Relaxed point defects in ZnTiN2 (Pna21)

Each is one defect in a periodic cell, named by the atoms that it adds and removes. Nearby atoms may have rearranged, and its site needn't be the most stable one. Unless it was free, the lattice is the bulk crystal's, which may come from another functional.

Ti in place of one N atom (N31Ti17Zn16, charge +2, atomic moments summing to 2.4 μB), loosely relaxed in r2SCAN+rVV10:
64
Lattice="-5.6413 -6.5113 5.1726 5.6413 -6.5113 5.1726 -5.6413 6.5113 5.1726" pbc="T T T"
N 0.488 -2.248 2.071
N -2.213 -0.79 2.082
Ti -0.399 -0.664 2.67
N -3.234 -2.525 4.515
N -0.391 -4.141 4.575
N -0.396 -0.744 4.622
N -3.345 0.894 4.635
N -3.366 -5.59 4.693
N 2.38 -5.641 4.659
Zn -5.184 -2.252 5.033
Ti 0.52 -5.719 5.145
Ti -2.222 -4.061 5.066
Zn 0.566 -2.475 5.141
Zn -2.381 -0.788 5.143
Ti 3.362 -4.102 5.24
Ti -5.179 0.864 5.21
Ti -2.411 2.458 5.237
Zn -5.194 4.126 5.198
Ti -4.573 -4.447 6.251
N -2.569 -4.069 7.034
N 0.389 -5.741 7.065
N -5.253 0.705 7.126
N -2.317 -7.38 7.239
N 3.215 -4.005 7.161
N -5.155 -2.597 7.162
N 0.503 -2.53 7.151
N -2.458 -0.925 7.152
N -2.476 2.499 7.154
N 0.542 -8.831 7.261
Ti -0.567 -0.995 7.484
Zn -6.024 2.489 7.731
Ti -3.301 -8.925 7.802
Ti 2.404 -8.871 7.769
Ti -0.477 -7.278 7.756
Zn 2.287 -5.692 7.777
Zn -0.558 -4.113 7.783
Ti -3.31 -2.46 7.843
Ti -6.083 -0.908 7.754
Zn -3.32 0.775 7.808
Zn -3.329 -5.836 7.998
Zn -6.299 -4.199 8.052
N -0.512 -0.931 9.415
N -3.147 -9.045 9.714
N -0.452 -7.164 9.678
N -8.901 -2.484 9.73
N -6.051 -0.77 9.665
N -0.516 -4.1 9.817
N -3.225 -2.496 9.764
N -0.398 -10.631 9.852
N -3.294 -5.634 9.98
N -6.162 -4.098 10.012
Zn -2.323 -7.356 10.419
Ti -2.322 -4.033 10.433
Zn -5.138 -2.397 10.4
Zn -7.992 -0.79 10.382
Zn -2.258 -0.798 10.378
Ti -5.148 -5.656 10.46
N -2.29 -7.427 12.437
N -2.348 -3.939 12.362
N -5.222 -5.768 12.484
Zn -3.097 -5.687 12.862
Zn -6.202 -3.9 12.85
Ti -3.33 -8.97 12.981
Ti -5.218 -5.798 14.496

Ti in place of one N atom (N31Ti17Zn16, charge +4, atomic moments summing to 0.8 μB), loosely relaxed in r2SCAN+rVV10:
64
Lattice="-5.6413 -6.5113 5.1726 5.6413 -6.5113 5.1726 -5.6413 6.5113 5.1726" pbc="T T T"
N 0.463 -2.267 2.093
N -2.184 -0.773 2.089
Ti -0.421 -0.735 2.732
N -3.223 -2.524 4.476
N -0.394 -4.137 4.575
N -3.369 0.86 4.637
N -3.403 -5.574 4.697
N 2.401 -5.632 4.674
N -0.389 -0.721 4.682
Ti -2.223 -4.062 5.04
Ti 0.528 -5.705 5.143
Zn 0.58 -2.495 5.149
Zn -2.432 -0.806 5.176
Ti -5.194 0.814 5.209
Ti -2.46 2.441 5.211
Zn -5.199 4.117 5.205
Ti 3.356 -4.099 5.293
Ti -4.565 -4.178 6.25
N -2.638 -4.035 7.024
N 0.381 -5.716 7.057
N -5.245 0.658 7.133
N -2.533 2.49 7.125
N -2.39 -7.355 7.234
N 3.227 -4.014 7.222
N 0.48 -2.536 7.157
N -2.428 -0.93 7.185
N 0.523 -8.837 7.348
N -7.92 -0.939 7.262
N -5.092 -2.632 7.37
Ti -0.554 -1.006 7.47
Ti 2.441 -8.88 7.71
Ti -0.537 -7.232 7.705
Zn -6.002 2.436 7.731
Ti -3.315 -8.932 7.816
Zn 2.272 -5.699 7.789
Zn -0.558 -4.114 7.799
Ti -6.081 -0.929 7.791
Zn -3.325 0.773 7.824
Zn -3.366 -5.799 7.968
Ti -3.255 -2.425 7.968
Zn -6.294 -4.177 8.113
N -0.434 -0.857 9.412
Zn 0.421 -8.875 9.609
N -0.482 -7.179 9.626
N -3.139 -9.064 9.726
N -8.921 -2.481 9.732
N -6.072 -0.756 9.702
N -0.502 -4.109 9.826
N -3.289 -5.638 9.949
N -3.175 -2.469 9.889
N -0.369 -10.674 10.024
N -6.158 -4.097 10.1
Zn -2.314 -7.369 10.416
Ti -5.117 -5.668 10.448
Zn -5.115 -2.36 10.396
Zn -8.029 -0.785 10.383
Zn -2.204 -0.751 10.386
Ti -2.294 -4.061 10.458
N -2.329 -3.97 12.38
N -5.203 -5.758 12.467
Zn -6.226 -3.951 12.46
Zn -3.054 -5.717 12.865
Ti -3.336 -8.971 12.992
Ti -5.2 -5.74 14.439

Ti in place of one N atom (N31Ti17Zn16, charge +6, atomic moments summing to 0.6 μB), loosely relaxed in r2SCAN+rVV10:
64
Lattice="-5.6413 -6.5113 5.1726 5.6413 -6.5113 5.1726 -5.6413 6.5113 5.1726" pbc="T T T"
N 0.476 -2.247 2.069
N -2.258 -0.767 2.156
Ti -0.472 -0.795 2.779
Ti -2.158 -4.155 4.155
N -0.332 -4.114 4.497
N -3.303 -2.643 4.515
N 2.416 -5.633 4.681
N -0.436 -0.763 4.695
N -3.351 0.799 4.657
N -3.363 -5.534 4.751
Ti 0.538 -5.677 5.143
Zn 0.574 -2.498 5.191
Zn -2.468 -0.907 5.236
Ti -5.181 0.79 5.167
Ti -2.461 2.406 5.183
Zn -5.16 4.099 5.187
Ti 3.38 -4.103 5.292
Ti -4.118 -3.735 6.043
N 0.362 -5.659 7.049
N -5.207 0.628 7.09
N -2.549 2.482 7.101
N -2.444 -7.303 7.221
N 3.248 -4.042 7.215
N 0.481 -2.51 7.189
N -7.897 -0.989 7.244
N 0.411 -8.818 7.329
N -2.669 -3.957 7.325
N -2.456 -1.01 7.279
Ti 2.333 -8.837 7.373
N -4.99 -2.571 7.362
N -7.953 2.453 7.356
Ti -0.582 -1.025 7.597
Zn -5.769 2.427 7.621
Ti -0.592 -7.159 7.67
Ti -3.309 -8.92 7.805
Zn 2.235 -5.669 7.823
Zn -0.619 -4.07 7.765
Ti -6.069 -0.907 7.772
Zn -3.294 0.752 7.825
Zn -3.231 -5.724 8.036
Zn -6.258 -4.005 8.014
Ti -3.265 -2.396 8.262
Zn 0.314 -8.897 9.431
N -0.433 -0.839 9.524
N -0.513 -7.166 9.583
N -3.142 -9.092 9.709
N -8.889 -2.49 9.722
N -6.065 -0.728 9.685
N -0.517 -4.113 9.849
N -3.343 -5.679 10.035
N -6.153 -4.148 10.014
N -0.284 -10.654 10.188
N -3.208 -2.507 10.286
Zn -2.306 -7.432 10.399
Zn -5.263 -2.376 10.403
Zn -8.036 -0.763 10.373
Ti -5.189 -5.719 10.492
Ti -2.257 -4.161 10.546
Zn -2.182 -0.694 10.453
N -5.268 -5.76 12.542
Zn -6.265 -3.992 12.471
Zn -3.243 -5.874 12.656
Ti -3.331 -8.999 12.988
Ti -5.185 -5.706 14.574

Ti in place of one Zn atom (N32Ti17Zn15, charge +1, atomic moments summing to 0.8 μB), loosely relaxed in r2SCAN+rVV10:
64
Lattice="-5.6413 -6.5113 5.1726 5.6413 -6.5113 5.1726 -5.6413 6.5113 5.1726" pbc="T T T"
N 0.497 -2.374 2.037
Ti -0.471 -0.815 2.585
N -3.257 -2.498 4.524
N -0.403 -0.743 4.509
N -3.308 -5.652 4.641
N 2.328 -5.64 4.626
N -0.497 -4.126 4.622
N -3.32 0.879 4.62
Ti -5.144 -2.444 5.103
Ti -5.146 -5.72 5.172
Ti 0.472 -5.7 5.16
Ti -2.329 -4.085 5.182
Ti 3.273 -4.077 5.173
Zn 0.479 -2.443 5.181
Zn -2.313 -0.774 5.189
Ti -5.161 0.845 5.183
Ti -2.346 2.442 5.174
Zn -5.153 4.069 5.177
N -5.223 -5.763 7.084
N 0.408 -5.754 7.083
N -2.392 -4.006 7.094
N 3.223 -3.999 7.082
N -5.162 -2.387 7.088
N -5.239 0.774 7.097
N -2.414 2.509 7.102
N 0.487 -8.88 7.245
N -2.328 -7.381 7.212
N 3.322 -7.374 7.204
N 0.506 -2.378 7.211
N -2.328 -0.876 7.212
Ti 2.357 -8.935 7.729
Ti -0.489 -7.311 7.734
Ti -3.291 -2.447 7.728
Ti -6.12 -0.802 7.732
Ti -3.3 -8.948 7.758
Zn -3.298 -5.697 7.765
Zn 2.334 -5.696 7.758
Zn -6.143 -4.087 7.76
Zn -0.464 -4.06 7.769
Ti -0.472 -0.819 7.753
Zn -3.306 0.812 7.765
Zn -6.13 2.464 7.764
N -3.227 -9.022 9.684
N -0.382 -7.293 9.693
N -8.866 -2.509 9.681
N -3.244 -2.508 9.655
N -6.036 -0.764 9.655
N -0.408 -0.746 9.675
N -0.463 -10.593 9.817
N -3.309 -5.643 9.799
N -6.136 -4.124 9.789
N -0.5 -4.121 9.8
Ti -5.159 -5.688 10.346
Ti -2.351 -4.064 10.338
Zn -5.159 -2.447 10.343
Zn -7.958 -0.825 10.346
Zn -2.342 -0.821 10.34
Zn -2.363 -7.322 10.364
N -5.236 -5.756 12.272
N -2.419 -3.996 12.266
N -2.325 -7.365 12.387
Ti -3.293 -8.938 12.933
Zn -3.307 -5.689 12.943
Zn -6.135 -4.073 12.91

Ti in place of one Zn atom (N80Ti41Zn39, charge +2), relaxed in r2SCAN+rVV10:
160
Lattice="0 13.0225 0 5.6413 6.5113 -10.3451 -11.2825 6.5113 -5.1726" pbc="T T T"
N -5.147 17.149 -13.657
N -5.223 13.779 -13.629
N -2.403 15.528 -13.619
N -5.246 20.296 -13.616
N -2.421 22.034 -13.602
N -2.319 12.149 -13.475
N -2.335 18.65 -13.482
N -5.145 23.665 -13.486
Ti -3.281 17.089 -12.952
Ti -6.121 18.734 -12.955
Ti -3.296 10.585 -12.933
Ti -6.113 12.204 -12.942
Ti -0.471 12.203 -12.933
Zn -3.3 13.824 -12.925
Zn -6.149 15.443 -12.946
Zn -0.468 15.471 -12.925
Ti -0.472 18.71 -12.933
Zn -3.309 20.349 -12.922
Zn -6.14 21.997 -12.927
Zn -0.493 21.978 -12.925
N -6.039 18.772 -11.051
N -3.227 10.52 -11.012
N 2.407 10.513 -11.006
N -6.043 12.279 -11.02
N -0.403 12.274 -11.009
N -3.235 17.03 -11.048
N 2.415 17.032 -11.012
N -0.409 18.778 -11.012
N -0.504 8.889 -10.892
N -3.32 13.9 -10.899
N 2.328 13.894 -10.899
N -6.134 15.417 -10.932
N -0.503 15.407 -10.896
N -3.327 20.402 -10.897
N 2.322 20.409 -10.899
N -6.142 21.916 -10.896
Ti 3.264 8.946 -10.355
Zn -7.97 12.223 -10.357
Ti -5.166 13.85 -10.354
Ti -7.981 15.464 -10.357
Ti -2.348 15.46 -10.351
Ti 3.29 15.464 -10.351
Zn -7.968 18.724 -10.351
Ti -5.168 20.351 -10.354
Ti -2.353 8.947 -10.349
Zn -5.155 10.581 -10.345
Zn 0.465 10.573 -10.338
Zn -2.335 12.216 -10.34
Zn 3.255 12.216 -10.327
Ti 0.472 13.845 -10.349
Zn -5.155 17.087 -10.344
Zn 0.485 17.086 -10.337
Zn -2.34 18.723 -10.342
Zn 3.303 18.722 -10.342
Ti 0.465 20.35 -10.348
Ti -7.985 21.967 -10.346
N 0.401 7.264 -8.425
N -8.062 9.018 -8.406
N -2.419 9.017 -8.427
N 3.217 9.017 -8.444
N -5.24 13.777 -8.431
N 0.402 13.783 -8.425
N -8.055 15.524 -8.433
N -2.417 15.529 -8.43
N 3.22 15.533 -8.428
N -5.239 20.285 -8.433
N 3.324 5.639 -8.307
N -5.146 10.644 -8.311
N 0.506 10.646 -8.305
N -7.972 12.149 -8.31
N -2.32 12.155 -8.307
N 3.33 12.17 -8.307
N -5.138 17.149 -8.32
N 0.503 17.156 -8.3
N -7.953 18.659 -8.318
N -2.32 18.658 -8.309
Zn -3.308 7.32 -7.762
Zn 2.326 7.312 -7.76
Zn -6.118 8.958 -7.764
Zn -0.491 8.964 -7.764
Ti -8.932 10.593 -7.802
Ti -3.294 10.589 -7.768
Ti 2.344 10.594 -7.764
Ti -6.113 12.205 -7.769
Ti -0.475 12.212 -7.761
Zn -8.95 13.84 -7.766
Zn -3.31 13.835 -7.759
Zn 2.321 13.848 -7.753
Zn -6.129 15.472 -7.756
Zn -0.491 15.478 -7.753
Ti -8.929 17.098 -7.769
Ti -3.294 17.097 -7.76
Ti 2.346 17.101 -7.755
Ti -6.109 18.711 -7.764
Ti -0.476 18.717 -7.758
Zn -8.94 20.326 -7.761
N 2.419 4.007 -5.822
N -0.402 5.764 -5.824
N -8.951 10.526 -5.812
N -3.228 10.52 -5.843
N 2.417 10.521 -5.849
N -6.061 12.26 -5.842
N -0.403 12.28 -5.835
N -8.863 17.029 -5.842
N -3.224 17.027 -5.834
N -6.033 18.775 -5.84
N -8.945 7.363 -5.71
N -3.325 7.385 -5.726
N 2.323 7.392 -5.726
N -6.155 8.898 -5.727
N -0.499 8.899 -5.727
N -8.983 13.893 -5.725
N -3.329 13.895 -5.722
N 2.327 13.896 -5.718
N -6.147 15.4 -5.722
N -0.501 15.406 -5.709
Zn 0.486 4.064 -5.19
Zn -2.341 5.706 -5.187
Ti -10.79 7.311 -5.188
Ti -5.165 7.326 -5.18
Ti 0.475 7.342 -5.185
Ti -7.978 8.925 -5.184
Ti -2.348 8.951 -5.184
Ti -10.802 10.581 -5.249
Zn -5.147 10.574 -5.17
Zn 0.486 10.58 -5.18
Zn -7.956 12.249 -5.157
Zn -2.336 12.215 -5.178
Ti -5.174 13.836 -5.179
Ti 0.478 13.844 -5.173
Ti -10.811 13.861 -5.185
Ti -7.989 15.462 -5.177
Ti -2.353 15.454 -5.178
Zn -10.789 17.086 -5.174
Zn -5.151 17.075 -5.169
Zn -7.947 18.699 -5.158
N -5.237 7.263 -3.258
N -2.415 9.021 -3.258
N -5.245 13.769 -3.254
N 0.399 7.271 -3.246
N 0.412 13.781 -3.237
N -2.422 15.524 -3.242
N -5.14 4.122 -3.132
N 0.498 4.133 -3.109
N -2.319 5.644 -3.137
N -5.14 10.642 -3.136
N 0.507 10.646 -3.141
N -2.314 12.153 -3.138
Zn -0.504 2.432 -2.634
Ti -3.299 4.073 -2.596
Ti -0.482 5.706 -2.638
Zn -3.312 7.333 -2.594
Zn -0.492 8.978 -2.599
Ti -3.29 10.589 -2.594
Ti -0.471 12.203 -2.599
Zn -3.317 13.822 -2.595
N -0.395 5.691 -0.656
N -0.402 12.279 -0.664
N -0.495 8.891 -0.558
N -0.465 2.454 -0.543

Zn in place of one Ti atom (N80Ti39Zn41, charge -2), loosely relaxed in r2SCAN+rVV10:
160
Lattice="0 13.0225 0 5.6413 6.5113 -10.3451 -11.2825 6.5113 -5.1726" pbc="T T T"
N -2.43 15.52 -13.563
N -5.234 20.29 -13.591
N -2.411 22.03 -13.593
N -2.303 12.148 -13.467
N -5.141 17.159 -13.467
N -2.319 18.658 -13.482
N -5.11 23.659 -13.479
N -5.25 13.761 -13.433
Ti -3.283 10.587 -12.933
Ti -6.106 12.212 -12.913
Ti -0.467 12.204 -12.928
Zn -3.333 13.821 -12.92
Zn -6.124 15.459 -12.921
Zn -0.503 15.472 -12.926
Ti -3.296 17.093 -12.928
Ti -6.11 18.718 -12.933
Ti -0.476 18.713 -12.937
Zn -3.306 20.338 -12.929
Zn -6.118 21.999 -12.935
Zn -0.487 21.983 -12.925
N -3.221 10.518 -10.999
N 2.401 10.533 -11.018
N -6.053 12.255 -10.962
N -0.402 12.272 -11.001
N -3.229 17.033 -10.998
N 2.406 17.02 -11.011
N -6.048 18.787 -11.005
N -0.411 18.779 -11.013
N -0.502 8.897 -10.891
N -3.303 13.892 -10.858
N 2.322 13.894 -10.891
N -6.154 15.425 -10.859
N -0.497 15.406 -10.887
N -3.323 20.406 -10.891
N 2.303 20.39 -10.893
N -6.141 21.916 -10.896
Zn 3.313 12.208 -10.351
Ti -5.173 13.843 -10.375
Zn 3.344 18.729 -10.351
Ti -7.992 21.977 -10.352
Ti -2.346 8.946 -10.347
Ti 3.305 8.948 -10.341
Zn -5.151 10.569 -10.334
Zn 0.493 10.574 -10.34
Zn -7.982 12.213 -10.339
Zn -2.327 12.211 -10.33
Ti 0.477 13.844 -10.346
Ti -7.997 15.469 -10.344
Ti -2.346 15.46 -10.344
Ti 3.297 15.461 -10.35
Zn -5.157 17.094 -10.335
Zn 0.489 17.089 -10.346
Zn -7.978 18.739 -10.333
Zn -2.335 18.727 -10.339
Ti -5.171 20.356 -10.346
Ti 0.476 20.35 -10.348
N 0.401 7.269 -8.419
N -8.058 9.023 -8.438
N -2.418 9.012 -8.421
N 3.223 9.03 -8.392
N -5.239 13.777 -8.433
N 0.409 13.781 -8.423
N -8.058 15.528 -8.419
N -2.416 15.527 -8.417
N 3.232 15.533 -8.427
N -5.24 20.288 -8.422
N 3.307 5.647 -8.306
N -5.139 10.632 -8.297
N 0.496 10.642 -8.304
N -2.32 12.149 -8.295
N -7.966 12.152 -8.301
N 3.327 12.156 -8.312
N -5.141 17.152 -8.299
N 0.495 17.16 -8.311
N -7.959 18.669 -8.304
N -2.324 18.667 -8.303
Zn 2.34 7.324 -7.761
Zn -0.488 8.965 -7.756
Ti -8.946 10.585 -7.755
Ti -3.295 10.584 -7.757
Ti 2.35 10.593 -7.757
Ti -6.116 12.207 -7.776
Ti -0.47 12.209 -7.757
Zn -8.949 13.832 -7.755
Zn -3.316 13.832 -7.757
Zn 2.342 13.836 -7.759
Zn -6.131 15.469 -7.758
Zn -0.483 15.478 -7.756
Ti -8.933 17.102 -7.752
Ti -3.294 17.098 -7.762
Ti 2.351 17.11 -7.771
Ti -6.119 18.716 -7.753
Ti -0.475 18.721 -7.764
Zn -3.316 7.322 -7.749
Zn -6.142 8.957 -7.746
Zn -8.972 20.356 -7.703
N 2.409 4.013 -5.844
N -0.407 5.761 -5.84
N -8.889 10.523 -5.845
N -3.229 10.517 -5.837
N 2.415 10.533 -5.832
N -6.049 12.269 -5.847
N -0.408 12.273 -5.839
N -8.851 17.029 -5.828
N -3.224 17.032 -5.841
N -6.034 18.774 -5.834
N -8.903 7.401 -5.713
N -3.318 7.385 -5.716
N 2.315 7.386 -5.716
N -6.133 8.886 -5.719
N -0.501 8.9 -5.721
N -8.959 13.896 -5.721
N -3.324 13.889 -5.723
N 2.322 13.901 -5.727
N -6.135 15.403 -5.721
N -0.506 15.412 -5.726
Zn 0.484 4.063 -5.169
Zn -2.335 5.702 -5.165
Ti -5.172 7.331 -5.174
Ti 0.471 7.333 -5.176
Ti -8.011 8.926 -5.168
Ti -2.347 8.949 -5.173
Zn -10.821 10.544 -5.172
Zn -5.167 10.566 -5.17
Zn 0.487 10.586 -5.161
Zn -7.988 12.201 -5.177
Zn -2.332 12.211 -5.158
Ti -10.807 13.845 -5.172
Ti -5.17 13.836 -5.178
Ti 0.474 13.849 -5.165
Ti -7.985 15.459 -5.173
Ti -2.351 15.457 -5.176
Zn -10.804 17.123 -5.176
Zn -5.151 17.083 -5.163
Zn -7.996 18.76 -5.165
Zn -10.825 7.334 -5.122
N 0.406 7.269 -3.255
N -2.411 9.012 -3.252
N -5.244 13.775 -3.255
N 0.408 13.798 -3.264
N -2.432 15.519 -3.264
N -5.237 7.269 -3.245
N -5.14 4.127 -3.131
N 0.492 4.136 -3.141
N -2.319 5.642 -3.134
N -5.148 10.638 -3.135
N 0.519 10.632 -3.141
N -2.34 12.14 -3.137
Ti -3.291 4.073 -2.585
Ti -0.471 5.697 -2.587
Zn -3.308 7.32 -2.582
Zn -0.477 8.971 -2.582
Ti -3.298 10.585 -2.588
Ti -0.472 12.208 -2.553
Zn -3.309 13.82 -2.573
Zn -0.493 2.439 -2.532
N -0.4 5.774 -0.667
N -0.439 12.214 -0.706
N -0.573 2.444 -0.546
N -0.499 8.887 -0.547
